Relaxed crystal structures

La2InN (Cmcm), relaxed in r2SCAN:
{"group": "Cmcm", "cell": {"a": 3.714, "b": 20.407, "c": 5.155}, "sites": [["La", "4c", 0, 0.1122, 0.25], ["La", "4c", 0, 0.2894, 0.25], ["In", "4c", 0, 0.4588, 0.25], ["N", "4c", 0, 0.6976, 0.25]]}

La2InN (P63/mmc), relaxed in r2SCAN:
{"group": "P6_3/mmc", "cell": {"a": 3.733, "c": 17.079}, "sites": [["La", "4f", "1/3", "2/3", 0.5832], ["In", "2c", "1/3", "2/3", 0.25], ["N", "2a", 0, 0, 0]]}

ScInTe2 (R-3m), relaxed in r2SCAN:
{"group": "R-3m", "cell": {"a": 4.232, "c": 23.855}, "sites": [["Sc", "3a", 0, 0, 0], ["In", "3b", 0, 0, 0.5], ["Te", "6c", 0, 0, 0.2635]]}

ScInTe2 (R-3m), relaxed in r2SCANh:
{"group": "R-3m", "cell": {"a": 4.23, "c": 23.966}, "sites": [["Sc", "3a", 0, 0, 0], ["In", "3b", 0, 0, 0.5], ["Te", "6c", 0, 0, 0.2641]]}

NaInSn2 (P212121), relaxed in r2SCAN:
{"group": "P2_12_12_1", "cell": {"a": 6.36, "b": 6.547, "c": 11.532}, "sites": [["Na", "4a", 0.1149, 0.1213, 0.4339], ["In", "4a", 0.1021, 0.5882, 0.6101], ["Sn", "4a", 0.0654, 0.1152, 0.1224], ["Sn", "4a", 0.2275, 0.2267, 0.7359]]}

TlInTe2 (I4/mcm), relaxed in r2SCAN:
{"group": "I4/mcm", "cell": {"a": 8.658, "c": 7.278}, "sites": [["Tl", "4a", 0, 0, 0.25], ["In", "4b", 0, 0.5, 0.25], ["Te", "8h", 0.1772, 0.6772, 0]]}

Sc2InN (Cmcm), relaxed in r2SCAN:
{"group": "Cmcm", "cell": {"a": 3.265, "b": 18.291, "c": 4.515}, "sites": [["Sc", "4c", 0, 0.1202, 0.25], ["Sc", "4c", 0, 0.2862, 0.25], ["In", "4c", 0, 0.4538, 0.25], ["N", "4c", 0, 0.703, 0.25]]}
